Relaxed crystal structures

Ni2TeS2 (P4/mmm), relaxed in r2SCAN+rVV10:
{"group": "P4/mmm", "cell": {"a": 3.073, "c": 9.823}, "sites": [["Ni", "2g", 0, 0, 0.2647], ["Te", "1a", 0, 0, 0], ["S", "2h", 0.5, 0.5, 0.3257]]}

Ni2TeS2 (Pbcn), relaxed in r2SCAN+rVV10:
{"group": "Pbcn", "cell": {"a": 8.251, "b": 6.16, "c": 6.385}, "sites": [["Ni", "8d", 0.1151, 0.2801, 0.0445], ["S", "8d", 0.1548, 0.3853, 0.4002], ["Te", "4c", 0, 0.9456, 0.25]]}

Ni2TeS2 (Pmn21), relaxed in r2SCAN+rVV10:
{"group": "Pmn2_1", "cell": {"a": 5.269, "b": 6.501, "c": 5.723}, "sites": [["Ni", "4b", 0.2544, 0.0025, 0.25], ["S", "2a", 0, 0.1664, 0.0032], ["Te", "2a", 0, 0.6846, 0.1965], ["S", "2a", 0, 0.7273, 0.7725]]}

Ni2TeS2 (P-3), relaxed in r2SCAN+rVV10:
{"group": "P-3", "cell": {"a": 6.632, "c": 27.176}, "sites": [["Ni", "3e", 0.5, 0, 0], ["S", "2d", "1/3", "2/3", 0.0448], ["S", "6g", 0.8231, 0.1772, 0.0483], ["Ni", "2c", 0, 0, 0.0749], ["Ni", "2d", "2/3", "1/3", 0.0995], ["Ni", "2d", "1/3", "2/3", 0.1241], ["S", "6g", 0.507, 0.4869, 0.1509], ["S", "2c", 0, 0, 0.1553], ["Ni", "6g", 0.8365, 0.1718, 0.1991], ["S", "2d", "2/3", "1/3", 0.2423], ["S", "6g", 0.1476, 0.8325, 0.2486], ["Ni", "2d", "1/3", "2/3", 0.2888], ["Ni", "2c", 0, 0, 0.2999], ["Ni", "2d", "2/3", "1/3", 0.3184], ["Te", "6g", 0.3279, 0.9871, 0.3484], ["Te", "6g", 0.6655, -0.0006, 0.4521], ["Ni", "1b", 0, 0, 0.5], ["Ni", "2d", "1/3", "2/3", 0.4998]]}

Ni2TeS2 (P-3), relaxed in r2SCAN+rVV10:
{"group": "P-3", "cell": {"a": 6.61, "c": 28.635}, "sites": [["Ni", "1a", 0, 0, 0], ["Ni", "2d", "2/3", "1/3", 0.0235], ["S", "6g", 0.8442, 0.1558, 0.0488], ["S", "2d", "1/3", "2/3", 0.0519], ["Ni", "6g", 0.1664, 0.8334, 0.0945], ["S", "2c", 0, 0, 0.1371], ["S", "6g", 0.4888, 0.5116, 0.1402], ["Ni", "2d", "2/3", "1/3", 0.1636], ["Ni", "2d", "1/3", "2/3", 0.1901], ["Ni", "2c", 0, 0, 0.2118], ["S", "6g", 0.1748, 0.8215, 0.2392], ["S", "2d", "2/3", "1/3", 0.2376], ["Ni", "6g", 0.5066, 0.4982, 0.2793], ["Te", "6g", 0.8258, 0.1661, 0.3408], ["Te", "6g", 0.3311, -0.0061, 0.4545], ["Ni", "1b", 0, 0, 0.5], ["Ni", "2d", "1/3", "2/3", 0.5028]]}

Ni2TeS2 (P-1), relaxed in r2SCAN+rVV10:
{"group": "P-1", "cell": {"a": 6.601, "b": 6.612, "c": 28.502, "alpha": 91.69, "beta": 86.87, "gamma": 120.04}, "sites": [["Ni", "1a", 0, 0, 0], ["Ni", "2i", 0.6615, 0.3337, 0.0236], ["S", "2i", 0.8328, 0.1563, 0.0491], ["S", "2i", 0.8329, 0.6891, 0.0491], ["S", "2i", 0.3003, 0.1564, 0.0492], ["S", "2i", 0.3212, 0.6672, 0.0523], ["Ni", "2i", 0.1447, 0.8346, 0.0952], ["Ni", "2i", 0.1447, 0.3343, 0.0952], ["Ni", "2i", 0.6452, 0.8347, 0.0951], ["S", "2i", 0.9683, 0.0018, 0.1381], ["S", "2i", 0.4566, 0.5134, 0.1412], ["S", "2i", 0.4565, 0.979, 0.1412], ["S", "2i", 0.9902, 0.513, 0.1412], ["Ni", "2i", 0.6283, 0.335, 0.1649], ["Ni", "2i", 0.2899, 0.6694, 0.1913], ["Ni", "2i", 0.951, 0.0029, 0.2134], ["S", "2i", 0.122, 0.8264, 0.2405], ["S", "2i", 0.1221, 0.3572, 0.2406], ["S", "2i", 0.5911, 0.8265, 0.2411], ["S", "2i", 0.6108, 0.336, 0.2393], ["Ni", "2i", 0.4386, 0.4991, 0.2818], ["Ni", "2i", 0.4387, 0.0121, 0.2818], ["Ni", "2i", 0.9281, 0.5004, 0.2809], ["Te", "2i", 0.7524, 0.1839, 0.3439], ["Te", "2i", 0.7537, 0.6617, 0.3432], ["Te", "2i", 0.2479, 0.1678, 0.3428], ["Te", "2i", 0.8419, -0.004, 0.4553], ["Te", "2i", 0.1802, 0.6668, 0.4522], ["Te", "2i", 0.5089, 0.3342, 0.4551], ["Ni", "1f", 0.5, 0, 0.5], ["Ni", "2i", 0.8362, 0.6651, 0.5001]]}

Ni2TeS2 (P3), relaxed in r2SCAN+rVV10:
{"group": "P3", "cell": {"a": 6.661, "c": 27.066}, "sites": [["Ni", "3d", 0.5001, 0.0005, 0], ["S", "1b", "1/3", "2/3", 0.0444], ["S", "3d", 0.8225, 0.1775, 0.0483], ["Ni", "1a", 0, 0, 0.0744], ["Ni", "1c", "2/3", "1/3", 0.0997], ["Ni", "1b", "1/3", "2/3", 0.1239], ["S", "3d", 0.5106, 0.4903, 0.1506], ["S", "1a", 0, 0, 0.1543], ["Ni", "3d", 0.8356, 0.1641, 0.1987], ["S", "1c", "2/3", "1/3", 0.2395], ["S", "3d", 0.1533, 0.8461, 0.2477], ["Ni", "1b", "1/3", "2/3", 0.2584], ["Te", "1b", "1/3", "2/3", 0.3499], ["Te", "1a", 0, 0, 0.3463], ["Te", "1c", "2/3", "1/3", 0.3499], ["Ni", "3d", 0.3319, 0.0001, 0.3963], ["Te", "3d", 0.6699, 0.0002, 0.4442], ["Te", "1a", 0, 0, 0.5438], ["Te", "1b", "1/3", "2/3", 0.5453], ["Te", "1c", "2/3", "1/3", 0.5486], ["Ni", "3d", 0.3199, -0.0121, 0.5922], ["Te", "3d", 0.7026, 0.0099, 0.6478], ["Ni", "1b", "1/3", "2/3", 0.6736], ["Ni", "1a", 0, 0, 0.7088], ["S", "3d", 0.8503, 0.1663, 0.7554], ["S", "1b", "1/3", "2/3", 0.7532], ["Ni", "3d", 0.1606, 0.8303, 0.8009], ["S", "1a", 0, 0, 0.8465], ["S", "3d", 0.4911, 0.5137, 0.8486], ["Ni", "1c", "2/3", "1/3", 0.8754], ["Ni", "1b", "1/3", "2/3", 0.9003], ["Ni", "1a", 0, 0, 0.9257], ["S", "3d", 0.1772, 0.8222, 0.9518], ["S", "1c", "2/3", "1/3", 0.9551]]}

Ni2TeS2 (P-1), relaxed in r2SCAN+rVV10:
{"group": "P-1", "cell": {"a": 6.668, "b": 6.671, "c": 26.966, "alpha": 87.92, "beta": 94.91, "gamma": 119.97}, "sites": [["Ni", "1d", 0.5, 0, 0], ["Ni", "1c", 0, 0.5, 0], ["Ni", "1e", 0.5, 0.5, 0], ["S", "2i", 0.3497, 0.6684, 0.0447], ["S", "2i", 0.8403, 0.1791, 0.0486], ["S", "2i", 0.8403, 0.6469, 0.0487], ["S", "2i", 0.3726, 0.1793, 0.0486], ["Ni", "2i", 0.0273, 0.0024, 0.0748], ["Ni", "2i", 0.7031, 0.3367, 0.1003], ["Ni", "2i", 0.3785, 0.6711, 0.1247], ["S", "2i", 0.5653, 0.4953, 0.1515], ["S", "2i", 0.5651, 0.0256, 0.1515], ["S", "2i", 0.0346, 0.4944, 0.1515], ["S", "2i", 0.0567, 0.0059, 0.1554], ["Ni", "2i", 0.908, 0.1711, 0.2002], ["Ni", "2i", 0.9086, 0.6787, 0.1999], ["Ni", "2i", 0.4019, 0.1712, 0.2], ["S", "2i", 0.7552, 0.3432, 0.2412], ["S", "2i", 0.2446, 0.8545, 0.2488], ["S", "2i", 0.2438, 0.3146, 0.2493], ["S", "2i", 0.7819, 0.8545, 0.2494], ["Ni", "2i", 0.4267, 0.6738, 0.2603], ["Te", "2i", 0.449, 0.6644, 0.3524], ["Te", "2i", 0.1127, -0.0034, 0.3477], ["Te", "2i", 0.7807, 0.3285, 0.3523], ["Ni", "2i", 0.4634, -0.0022, 0.3994], ["Ni", "2i", 0.1311, 0.3289, 0.3991], ["Ni", "2i", 0.8013, 0.6671, 0.3991], ["Te", "2i", 0.8222, 0.0004, 0.4481], ["Te", "2i", 0.1464, 0.6656, 0.4477], ["Te", "2i", 0.4811, 0.3315, 0.4472], ["Ni", "1f", 0.5, 0, 0.5]]}

Ni2TeS2 (P3), relaxed in r2SCAN+rVV10:
{"group": "P3", "cell": {"a": 6.65, "c": 32.481}, "sites": [["Ni", "3d", 0.5003, 0.0005, 0], ["S", "1b", "1/3", "2/3", 0.0372], ["S", "3d", 0.8226, 0.1775, 0.0403], ["Ni", "1a", 0, 0, 0.0623], ["Ni", "1c", "2/3", "1/3", 0.0832], ["Ni", "1b", "1/3", "2/3", 0.1034], ["S", "3d", 0.5105, 0.4903, 0.1257], ["S", "1a", 0, 0, 0.1289], ["Ni", "3d", 0.8357, 0.1643, 0.1661], ["S", "1c", "2/3", "1/3", 0.2002], ["S", "3d", 0.1534, 0.846, 0.2068], ["Ni", "1b", "1/3", "2/3", 0.2159], ["Te", "1b", "1/3", "2/3", 0.2919], ["Te", "1a", 0, 0, 0.2876], ["Te", "1c", "2/3", "1/3", 0.2916], ["Ni", "3d", 0.3318, 0.001, 0.3304], ["Te", "3d", 0.6702, 0.0009, 0.3702], ["Te", "1a", 0, 0, 0.4542], ["Te", "1b", "1/3", "2/3", 0.4554], ["Te", "1c", "2/3", "1/3", 0.4537], ["Ni", "3d", 0.3345, 0.0031, 0.494], ["Te", "3d", 0.6648, -0.003, 0.5345], ["Te", "1c", "2/3", "1/3", 0.6147], ["Te", "1a", 0, 0, 0.6228], ["Ni", "3d", 0.824, 0.1773, 0.6713], ["S", "1c", "2/3", "1/3", 0.7092], ["S", "3d", 0.1587, 0.8405, 0.7061], ["Ni", "1b", "1/3", "2/3", 0.7308], ["Ni", "1a", 0, 0, 0.7488], ["Ni", "1c", "2/3", "1/3", 0.775], ["S", "3d", 0.8454, 0.1545, 0.7935], ["S", "1b", "1/3", "2/3", 0.7965], ["Ni", "3d", 0.1662, 0.8339, 0.8338], ["S", "1a", 0, 0, 0.8713], ["S", "3d", 0.4893, 0.5107, 0.8739], ["Ni", "1c", "2/3", "1/3", 0.896], ["Ni", "1b", "1/3", "2/3", 0.9168], ["Ni", "1a", 0, 0, 0.9378], ["S", "3d", 0.1774, 0.8226, 0.9598], ["S", "1c", "2/3", "1/3", 0.9625]]}

Ni2TeS2 (P1), relaxed in r2SCAN+rVV10:
{"group": "P1", "cell": {"a": 6.628, "b": 6.623, "c": 38.108, "alpha": 90.76, "beta": 86.84, "gamma": 119.95}, "sites": [["Ni", "1a", 0.5, 0, 0], ["Ni", "1a", 0.0001, 0.5, 0], ["Ni", "1a", 0.5, 0.5, 0], ["S", "1a", 0.3213, 0.6631, 0.0322], ["S", "1a", 0.8098, 0.1736, 0.0345], ["S", "1a", 0.8097, 0.6414, 0.0345], ["S", "1a", 0.3421, 0.1737, 0.0345], ["Ni", "1a", 0.9803, -0.0058, 0.0535], ["Ni", "1a", 0.6402, 0.3255, 0.0713], ["Ni", "1a", 0.3001, 0.6569, 0.0889], ["S", "1a", 0.4706, 0.4775, 0.108], ["S", "1a", 0.4706, 0.0095, 0.108], ["S", "1a", 0.9385, 0.4774, 0.108], ["S", "1a", 0.9591, -0.0121, 0.1102], ["Ni", "1a", 0.7808, 0.1505, 0.1424], ["Ni", "1a", 0.7809, 0.652, 0.1424], ["Ni", "1a", 0.2794, 0.1505, 0.1424], ["S", "1a", 0.6018, 0.3143, 0.1743], ["S", "1a", 0.0888, 0.8259, 0.1769], ["S", "1a", 0.0887, 0.2897, 0.1769], ["S", "1a", 0.6251, 0.826, 0.1769], ["Ni", "1a", 0.2618, 0.6454, 0.1929], ["Ni", "1a", 0.92, -0.0237, 0.215], ["Ni", "1a", 0.5807, 0.3081, 0.2303], ["S", "1a", 0.7476, 0.1318, 0.2515], ["S", "1a", 0.7469, 0.6545, 0.2516], ["S", "1a", 0.2242, 0.1306, 0.2516], ["S", "1a", 0.2409, 0.6391, 0.2491], ["Ni", "1a", 0.0712, 0.7914, 0.2816], ["Ni", "1a", 0.0721, 0.3219, 0.2815], ["Ni", "1a", 0.5417, 0.7932, 0.2816], ["Te", "1a", 0.8789, -0.0362, 0.3229], ["Te", "1a", 0.211, 0.6299, 0.3298], ["Te", "1a", 0.1895, -0.0429, 0.3998], ["Te", "1a", 0.848, 0.2857, 0.3996], ["Te", "1a", 0.5202, 0.6235, 0.3999], ["Ni", "1a", 0.5052, -0.0509, 0.434], ["Ni", "1a", 0.8428, 0.6201, 0.434], ["Ni", "1a", 0.1711, 0.2859, 0.434], ["Te", "1a", 0.8301, -0.0508, 0.4685], ["Te", "1a", 0.1554, 0.6107, 0.4697], ["Te", "1a", 0.494, 0.2836, 0.4679], ["S", "1a", 0.6788, 0.3369, 0.9678], ["S", "1a", 0.1903, 0.8264, 0.9655], ["S", "1a", 0.1904, 0.3587, 0.9655], ["S", "1a", 0.6578, 0.8263, 0.9655], ["Ni", "1a", 0.0196, 0.0058, 0.9466], ["Ni", "1a", 0.3599, 0.6746, 0.9288], ["Ni", "1a", 0.6999, 0.3431, 0.9111], ["S", "1a", 0.5295, 0.5225, 0.892], ["S", "1a", 0.5295, 0.9905, 0.892], ["S", "1a", 0.0617, 0.5227, 0.8921], ["S", "1a", 0.0409, 0.0122, 0.8899], ["Ni", "1a", 0.219, 0.8496, 0.8577], ["Ni", "1a", 0.2192, 0.3479, 0.8577], ["Ni", "1a", 0.7208, 0.8496, 0.8577], ["S", "1a", 0.3981, 0.6857, 0.8258], ["S", "1a", 0.9116, 0.1739, 0.8232], ["S", "1a", 0.9114, 0.7109, 0.8232], ["S", "1a", 0.3746, 0.1738, 0.8232], ["Ni", "1a", 0.7389, 0.3548, 0.8075], ["Ni", "1a", 0.0789, 0.0237, 0.7848], ["Ni", "1a", 0.4174, 0.6919, 0.7697], ["S", "1a", 0.2478, 0.8644, 0.7479], ["S", "1a", 0.2501, 0.3469, 0.7482], ["S", "1a", 0.7729, 0.8691, 0.7484], ["S", "1a", 0.7587, 0.361, 0.7515], ["Ni", "1a", 0.9256, 0.2101, 0.7187], ["Ni", "1a", 0.9218, 0.6742, 0.7186], ["Ni", "1a", 0.4552, 0.206, 0.72], ["Te", "1a", 0.112, 0.0355, 0.6767], ["Te", "1a", 0.7875, 0.3725, 0.6701], ["Te", "1a", 0.7998, -0.0635, 0.6073], ["Te", "1a", 0.1227, 0.6078, 0.6037], ["Te", "1a", 0.4506, 0.2935, 0.6067], ["Ni", "1a", 0.1229, 0.27, 0.5707], ["Ni", "1a", 0.8023, 0.6116, 0.5704], ["Te", "1a", 0.1384, -0.0525, 0.5358], ["Te", "1a", 0.8071, 0.279, 0.5366], ["Te", "1a", 0.474, 0.6078, 0.5374]]}

Ni2TeS2 (P-6m2), relaxed in r2SCAN+rVV10:
{"group": "P-6m2", "cell": {"a": 9.836, "c": 3.049}, "sites": [["Ni", "3j", 0.083, 0.917, 0], ["Ni", "3k", 0.7513, 0.2487, 0.5], ["Te", "3j", 0.2284, 0.7716, 0], ["S", "3j", 0.5573, 0.4427, 0], ["S", "3k", 0.8877, 0.1123, 0.5]]}

Ni2TeS2 (P-1), relaxed in r2SCAN+rVV10:
{"group": "P-1", "cell": {"a": 6.635, "b": 6.6, "c": 38.306, "alpha": 91.99, "beta": 86.72, "gamma": 120.17}, "sites": [["Ni", "1c", 0, 0.5, 0], ["Ni", "1e", 0.5, 0.5, 0], ["S", "2i", 0.3179, 0.6579, 0.0332], ["S", "2i", 0.8081, 0.1631, 0.0322], ["S", "2i", 0.8055, 0.6337, 0.0341], ["S", "2i", 0.3333, 0.1631, 0.0322], ["Ni", "2i", 0.981, -0.0026, 0.0528], ["Ni", "2i", 0.6338, 0.3133, 0.0686], ["Ni", "2i", 0.2939, 0.6468, 0.0886], ["S", "2i", 0.4668, 0.4698, 0.106], ["S", "2i", 0.467, 0.0048, 0.1062], ["S", "2i", 0.9325, 0.4698, 0.106], ["S", "2i", 0.9545, -0.0185, 0.1087], ["Ni", "2i", 0.7782, 0.1489, 0.1405], ["Ni", "2i", 0.7775, 0.6483, 0.1403], ["Ni", "2i", 0.2772, 0.1489, 0.1405], ["S", "2i", 0.6009, 0.3163, 0.172], ["S", "2i", 0.0873, 0.8283, 0.1747], ["S", "2i", 0.0884, 0.293, 0.1746], ["S", "2i", 0.625, 0.8283, 0.1747], ["Ni", "2i", 0.2627, 0.652, 0.1907], ["Ni", "2i", 0.9221, -0.0147, 0.2126], ["Ni", "2i", 0.584, 0.3191, 0.2278], ["S", "2i", 0.7532, 0.1474, 0.2489], ["S", "2i", 0.7515, 0.6691, 0.2491], ["S", "2i", 0.229, 0.1464, 0.2489], ["S", "2i", 0.2459, 0.6552, 0.2465], ["Ni", "2i", 0.0778, 0.8111, 0.2789], ["Ni", "2i", 0.0798, 0.3429, 0.2788], ["Ni", "2i", 0.5485, 0.8126, 0.2789], ["Te", "2i", 0.8889, -0.0099, 0.3201], ["Te", "2i", 0.2209, 0.6586, 0.3271], ["Te", "2i", 0.2006, -0.0023, 0.3957], ["Te", "2i", 0.8622, 0.327, 0.3954], ["Te", "2i", 0.5323, 0.6585, 0.3956], ["Ni", "2i", 0.5191, -0.0067, 0.4302], ["Ni", "2i", 0.8569, 0.6645, 0.4302], ["Ni", "2i", 0.1842, 0.3301, 0.4303], ["Te", "2i", 0.8418, -0.0021, 0.4641], ["Te", "2i", 0.1743, 0.6639, 0.4651], ["Te", "2i", 0.5091, 0.3307, 0.4635]]}

Ni5S8 (R-3m), relaxed in r2SCAN+rVV10:
{"group": "R-3m", "cell": {"a": 6.682, "c": 15.339}, "sites": [["Ni", "9e", 0.5, 0, 0], ["Ni", "6c", 0, 0, 0.1192], ["S", "6c", 0, 0, 0.2588], ["S", "18h", 0.1766, 0.8234, 0.0838]]}

Ni2TeS2 (Pmma), relaxed in r2SCAN+rVV10:
{"group": "Pmma", "cell": {"a": 6.915, "b": 6.852, "c": 29.384}, "sites": [["Ni", "2a", 0, 0, 0], ["Ni", "2d", 0, 0.5, 0.5], ["Ni", "2e", 0.25, 0, 0.1172], ["Ni", "2e", 0.25, 0, 0.8148], ["Ni", "2f", 0.25, 0.5, 0.0393], ["Ni", "2f", 0.25, 0.5, 0.7208], ["Ni", "4i", 0.0231, 0, 0.6753], ["Ni", "4j", 0.0015, 0.5, 0.8442], ["Ni", "4k", 0.25, 0.2333, 0.596], ["Ni", "4k", 0.25, 0.2514, 0.9235], ["Ni", "4k", 0.25, 0.2749, 0.2352], ["Te", "4i", 0.0112, 0, 0.2395], ["Te", "4j", 0.0006, 0.5, 0.4133], ["Te", "4k", 0.25, 0.2381, 0.5094], ["Te", "4k", 0.25, 0.249, 0.322], ["S", "4i", 0.0216, 0, 0.5988], ["S", "4i", 0.022, 0, 0.9232], ["S", "4j", 0.0073, 0.5, 0.2344], ["S", "4j", 0.0216, 0.5, 0.9223], ["S", "4k", 0.25, 0.2267, 1], ["S", "4k", 0.25, 0.243, 0.6749], ["S", "4k", 0.25, 0.2732, 0.1573], ["S", "4k", 0.25, 0.2762, 0.8475]]}
